Relaxed structures: Fm-3m NaCl(110) on Cmcm InI(111)

2 cells of NaCl(110) on 1 of InI(111), with [1-12] along [10-1]; the film is strained by +5.0% and −3.4% in the plane and −1.5% along its normal. The learned potential PET-MAD placed the film on the substrate, for up to three pairs of terminations. DFT then relaxed up to 6 Å on each side of the interface, with the rest of the substrate held and the rest of the film rigid, and the same atoms of each slab alone.

The interface (20 Cl, 14 I, 14 In and 20 Na atoms), relaxed in r2SCAN+rVV10:
68
Lattice="6.7627 0 0 -1.7405 6.5365 0 0 0 53.76" pbc="T T F"
In 1.951 0.088 6.774
I 5.193 0.666 6.806
I 1.822 3.262 7.49
In 5.273 3.67 7.721
In 3.583 5.823 9.764
I 0.202 6.407 10.026
I 5.346 2.374 10.713
In 1.987 3.032 10.82
In 0.422 4.93 13.162
I 3.803 5.498 13.314
I 2.162 1.492 13.991
In 5.544 2.061 14.143
In 3.903 4.056 16.427
I 0.521 4.625 16.579
I 5.643 0.619 17.256
In 2.262 1.187 17.408
In 0.621 3.182 19.692
I 4.003 3.751 19.844
I 0.621 6.281 20.521
In 5.743 0.313 20.673
In 4.146 2.284 22.979
I 0.744 2.862 23.116
I 4.134 5.388 23.639
In 0.677 5.962 23.907
In 1.003 1.302 26.461
I 4.243 1.893 26.717
In 4.064 5.155 26.973
I 0.746 4.467 27.091
Cl 1.094 1.193 29.472
Na 5.792 2.896 29.579
Na 1.524 6.163 29.646
Cl 3.679 4.533 29.762
Cl 4.527 1.253 31.47
Na 2.369 2.839 31.462
Cl 0.28 4.505 31.495
Na 4.933 6.168 31.518
Cl 1.151 1.239 33.427
Na 5.777 2.878 33.458
Cl 3.657 4.504 33.462
Na 1.542 6.133 33.463
Cl 4.53 1.236 35.393
Na 2.404 2.87 35.393
Cl 0.279 4.505 35.393
Na 4.916 6.139 35.393
Cl 1.149 1.236 37.326
Na 5.786 2.87 37.326
Cl 3.66 4.505 37.326
Na 1.534 6.139 37.326
Cl 4.53 1.236 39.26
Na 2.404 2.87 39.26
Cl 0.279 4.505 39.26
Na 4.916 6.139 39.26
Cl 1.149 1.236 41.193
Na 5.786 2.87 41.193
Cl 3.66 4.505 41.193
Na 1.534 6.139 41.193
Cl 4.534 1.237 43.142
Na 2.407 2.869 43.087
Cl 0.282 4.505 43.142
Na 4.918 6.137 43.087
Cl 1.153 1.237 45.03
Cl 3.665 4.505 45.03
Na 5.793 2.875 45.157
Na 1.541 6.143 45.157
Na 2.408 2.87 46.792
Na 4.919 6.138 46.792
Cl 4.538 1.238 47.02
Cl 0.287 4.506 47.02

The slab of Cmcm InI(111) alone (14 I and 14 In atoms), relaxed in r2SCAN+rVV10:
28
Lattice="6.7627 0 0 -1.7405 6.5365 0 0 0 33.6" pbc="T T F"
In 1.951 0.088 6.647
I 5.193 0.666 6.68
I 1.822 3.262 7.364
In 5.273 3.67 7.595
In 3.583 5.823 9.638
I 0.202 6.407 9.9
I 5.346 2.374 10.587
In 1.987 3.032 10.694
In 0.422 4.93 13.035
I 3.803 5.498 13.187
I 2.162 1.492 13.864
In 5.544 2.061 14.017
In 3.903 4.056 16.3
I 0.521 4.625 16.452
I 5.643 0.619 17.129
In 2.262 1.187 17.282
In 0.621 3.182 19.565
I 4.003 3.751 19.717
I 0.621 6.281 20.394
In 5.743 0.313 20.546
In 4.188 2.221 22.875
I 0.822 2.867 23.001
I 4.226 5.38 23.701
In 0.861 5.963 23.945
In 0.867 1.567 25.975
I 4.356 1.971 26.237
I 0.969 4.569 26.905
In 4.232 5.125 26.953

The strained slab of Fm-3m NaCl(110) alone (20 Cl and 20 Na atoms), relaxed in r2SCAN+rVV10:
40
Lattice="6.7627 0 0 -1.7405 6.5365 0 0 0 30.72" pbc="T T F"
Cl 1.159 1.214 6.633
Cl 3.671 4.482 6.633
Na 5.793 2.849 6.858
Na 1.542 6.117 6.858
Na 2.414 2.85 8.495
Na 4.925 6.118 8.495
Cl 4.539 1.215 8.622
Cl 0.288 4.483 8.622
Cl 1.157 1.215 10.512
Cl 3.668 4.484 10.512
Na 5.793 2.849 10.562
Na 1.541 6.117 10.562
Cl 4.536 1.215 12.46
Na 2.41 2.849 12.46
Cl 0.284 4.483 12.46
Na 4.921 6.117 12.46
Cl 1.155 1.215 14.393
Na 5.792 2.849 14.393
Cl 3.666 4.483 14.393
Na 1.54 6.117 14.393
Cl 4.536 1.215 16.327
Na 2.41 2.849 16.327
Cl 0.284 4.483 16.327
Na 4.921 6.117 16.327
Cl 1.155 1.215 18.26
Na 5.792 2.849 18.26
Cl 3.666 4.483 18.26
Na 1.54 6.117 18.26
Cl 4.539 1.216 20.209
Na 2.412 2.848 20.154
Cl 0.288 4.484 20.209
Na 4.924 6.116 20.154
Cl 1.159 1.216 22.097
Cl 3.67 4.484 22.097
Na 5.798 2.853 22.224
Na 1.547 6.122 22.224
Na 2.413 2.848 23.859
Na 4.925 6.117 23.859
Cl 4.544 1.216 24.087
Cl 0.293 4.485 24.087
